Relaxed structures: Pnnm Zr2Se(100) on Im-3m Mo(100)

2 cells of Zr2Se(100) on 11 of Mo(100), with [001] along [02-1]; the film is strained by −0.1% and −4.6% in the plane and +2.1% along its normal. The learned potential PET-MAD placed the film on the substrate, for up to three pairs of terminations. DFT then relaxed up to 6 Å on each side of the interface, with the rest of the substrate held and the rest of the film rigid, and the same atoms of each slab alone.

The interface (88 Mo, 24 Se and 48 Zr atoms), relaxed in r2SCAN+rVV10:
160
Lattice="3.1488 6.2976 0 -12.5953 9.4465 0 0 0 38.4" pbc="T T F"
Mo -1.565 1.579 6.745
Mo -4.713 4.728 6.745
Mo -1.565 4.728 6.745
Mo 1.584 4.728 6.745
Mo -7.862 7.877 6.745
Mo -4.713 7.877 6.745
Mo -1.565 7.877 6.745
Mo -11.011 11.026 6.745
Mo -7.862 11.026 6.745
Mo -4.713 11.026 6.745
Mo -7.862 14.175 6.745
Mo -3.146 3.149 8.098
Mo 0.003 3.149 8.098
Mo -6.295 6.298 8.098
Mo -3.146 6.298 8.098
Mo 0.003 6.298 8.098
Mo -12.592 9.447 8.098
Mo -9.444 9.447 8.098
Mo -6.295 9.447 8.098
Mo -3.146 9.447 8.098
Mo -9.444 12.596 8.098
Mo -6.295 12.595 8.098
Mo -1.572 1.576 9.758
Mo -4.721 4.724 9.758
Mo -1.572 4.724 9.758
Mo 1.577 4.724 9.758
Mo -7.87 7.873 9.758
Mo -4.721 7.873 9.758
Mo -1.572 7.873 9.758
Mo -11.019 11.022 9.758
Mo -7.87 11.022 9.758
Mo -4.721 11.022 9.758
Mo -7.87 14.171 9.758
Mo 0 0 11.291
Mo -3.149 3.149 11.291
Mo 0 3.149 11.291
Mo -6.298 6.298 11.291
Mo -3.149 6.298 11.291
Mo 0 6.298 11.291
Mo -9.447 9.447 11.291
Mo -6.298 9.447 11.291
Mo -3.149 9.447 11.291
Mo -9.447 12.595 11.291
Mo -6.298 12.595 11.291
Mo -1.57 1.568 12.927
Mo -4.717 4.716 12.883
Mo -1.562 4.71 12.916
Mo 1.569 4.722 12.933
Mo -7.888 7.885 12.903
Mo -4.732 7.865 12.877
Mo -1.566 7.861 12.889
Mo -11.029 11.039 12.931
Mo -7.895 11.038 12.914
Mo -4.742 11.019 12.888
Mo -7.886 14.191 12.929
Mo -3.146 9.441 14.347
Mo -3.132 3.133 14.411
Mo -6.325 6.283 14.377
Mo -3.135 6.283 14.37
Mo 0.017 6.286 14.435
Mo -6.331 9.454 14.384
Mo -6.33 12.618 14.402
Mo -0.012 0.011 14.469
Mo 0.011 3.148 14.451
Mo -9.471 9.473 14.451
Mo -9.449 12.618 14.465
Mo -4.793 7.863 15.91
Mo -4.703 4.696 15.976
Mo -7.9 7.869 16.028
Mo -1.58 7.87 15.989
Mo -4.816 11.019 15.969
Mo -1.596 1.564 16.102
Mo -1.516 4.698 16.078
Mo 1.624 4.723 16.139
Mo -11.059 11.074 16.095
Mo -7.912 11.08 16.089
Mo -7.851 14.221 16.131
Mo -3.248 9.416 17.288
Mo -6.282 6.202 17.429
Mo -3.135 6.335 17.375
Mo -3.177 3.165 17.509
Mo -6.41 9.309 17.503
Mo -6.255 12.645 17.456
Mo -0.007 0.059 17.64
Mo 0.082 3.087 17.644
Mo -0.031 6.274 17.575
Mo -9.441 9.665 17.58
Mo -9.432 12.641 17.695
Se -4.793 7.69 19
Se -3.457 10.753 19.307
Zr -1.996 8.085 19.363
Zr -10.898 8.241 19.417
Zr -1.915 1.453 19.451
Zr -1.194 4.502 19.467
Zr -4.118 5.096 19.601
Zr 1.785 4.663 19.667
Se -8.103 9.194 19.692
Se -6.541 12.261 19.922
Zr -7.157 6.805 20.349
Zr 0.668 1.768 20.436
Zr -5.602 9.878 20.493
Zr -8.954 11.468 20.752
Se -3.47 2.98 21.239
Se -2.051 6.21 21.307
Zr -4.498 7.408 21.771
Zr -2.876 10.5 21.861
Zr -7.708 8.918 22.497
Zr -6.123 12.062 22.56
Se -10.259 9.964 22.699
Se -8.633 13.156 22.901
Zr -0.09 5.429 23.027
Zr -1.632 2.322 23.062
Zr -3.316 4.875 23.225
Zr -1.706 8.036 23.256
Zr 2.912 6.12 23.437
Zr 1.389 2.944 23.502
Zr -6.604 6.433 24.007
Zr -5.013 9.568 24.017
Se -4.029 7.159 24.477
Se -2.452 10.318 24.512
Zr -9.831 7.903 24.607
Zr -8.256 11.052 24.607
Se -0.98 3.941 25.193
Se 0.594 7.09 25.193
Se -7.281 8.668 25.3
Se -5.707 11.817 25.3
Zr -3.531 3.176 25.883
Zr -1.956 6.324 25.883
Se -10.318 11.893 26.09
Se -8.744 15.042 26.09
Zr -0.317 1.708 26.576
Zr 1.257 4.857 26.576
Zr -5.045 7.717 26.914
Zr -3.471 10.866 26.914
Zr -8.073 7.082 27.361
Zr -9.679 9.662 27.43
Zr -6.499 10.231 27.361
Zr -8.104 12.811 27.43
Se -3.985 5.319 27.471
Se -2.41 8.467 27.471
Zr -1.417 4.154 28.075
Zr 0.158 7.303 28.075
Zr -10.906 12.156 28.842
Zr -9.331 15.305 28.842
Zr -4.134 3.47 29.416
Zr -2.56 6.619 29.416
Se -9.885 7.816 29.462
Se -8.31 10.965 29.462
Zr -5.761 6.06 29.558
Zr -4.186 9.209 29.558
Zr -7.179 8.538 29.857
Zr -5.605 11.686 29.857
Zr -0.997 2.02 30.325
Zr 0.577 5.168 30.325
Zr -10.476 10.013 30.837
Zr -8.902 13.162 30.837
Se -2.039 4.44 30.908
Se -0.464 7.589 30.908
Se 1.245 2.935 31.725
Se 2.82 6.083 31.725

The strained slab of Pnnm Zr2Se(100) alone (24 Se and 48 Zr atoms), relaxed in r2SCAN+rVV10:
72
Lattice="3.1488 6.2976 0 -12.5953 9.4465 0 0 0 26.88" pbc="T T F"
Se -5.041 7.681 6.977
Se -3.466 10.829 6.977
Zr -4.128 5.299 7.831
Zr -2.554 8.447 7.831
Se -8.332 9.21 7.751
Se -6.757 12.358 7.751
Zr -7.294 6.782 8.348
Zr -5.719 9.931 8.348
Zr -0.954 3.825 8.737
Zr 0.622 6.975 8.737
Zr 0.52 1.383 9.087
Zr 2.092 4.527 9.088
Zr -10.444 8.251 9.248
Zr -8.868 11.4 9.249
Se -3.609 3.122 9.284
Se -2.034 6.27 9.283
Zr -4.61 7.468 9.845
Zr -3.035 10.617 9.845
Zr -7.742 8.925 10.615
Zr -6.167 12.075 10.615
Se -10.291 10.08 11.219
Se -8.717 13.229 11.219
Zr -1.789 2.379 11.312
Zr -3.396 4.98 11.283
Zr -0.214 5.528 11.311
Zr -1.822 8.129 11.283
Zr 1.238 3.013 11.751
Zr 2.813 6.162 11.751
Zr -6.638 6.476 12.122
Zr -5.064 9.625 12.121
Se -4.06 7.221 12.611
Se -2.486 10.37 12.611
Zr -9.85 7.939 12.796
Zr -8.276 11.088 12.796
Se -0.999 3.978 13.382
Se 0.575 7.126 13.382
Se -7.3 8.705 13.489
Se -5.726 11.853 13.489
Zr -3.55 3.212 14.072
Zr -1.976 6.361 14.072
Se -10.338 11.93 14.279
Se -8.763 15.078 14.279
Zr -0.337 1.744 14.765
Zr 1.238 4.893 14.765
Zr -5.065 7.753 15.103
Zr -3.49 10.902 15.103
Zr -8.092 7.118 15.55
Zr -9.698 9.698 15.619
Zr -6.518 10.267 15.55
Zr -8.124 12.847 15.619
Se -4.004 5.355 15.66
Se -2.43 8.504 15.66
Zr -1.436 4.19 16.265
Zr 0.138 7.339 16.265
Zr -10.925 12.193 17.031
Zr -9.351 15.341 17.031
Zr -4.154 3.506 17.605
Zr -2.579 6.655 17.605
Zr -5.78 6.096 17.747
Se -9.904 7.852 17.652
Zr -4.206 9.245 17.747
Se -8.33 11.001 17.652
Zr -7.199 8.574 18.046
Zr -5.624 11.723 18.046
Zr -1.017 2.056 18.514
Zr 0.558 5.205 18.514
Zr -10.495 10.049 19.027
Zr -8.921 13.198 19.027
Se -2.058 4.476 19.097
Se -0.484 7.625 19.097
Se 1.226 2.971 19.914
Se 2.8 6.119 19.914
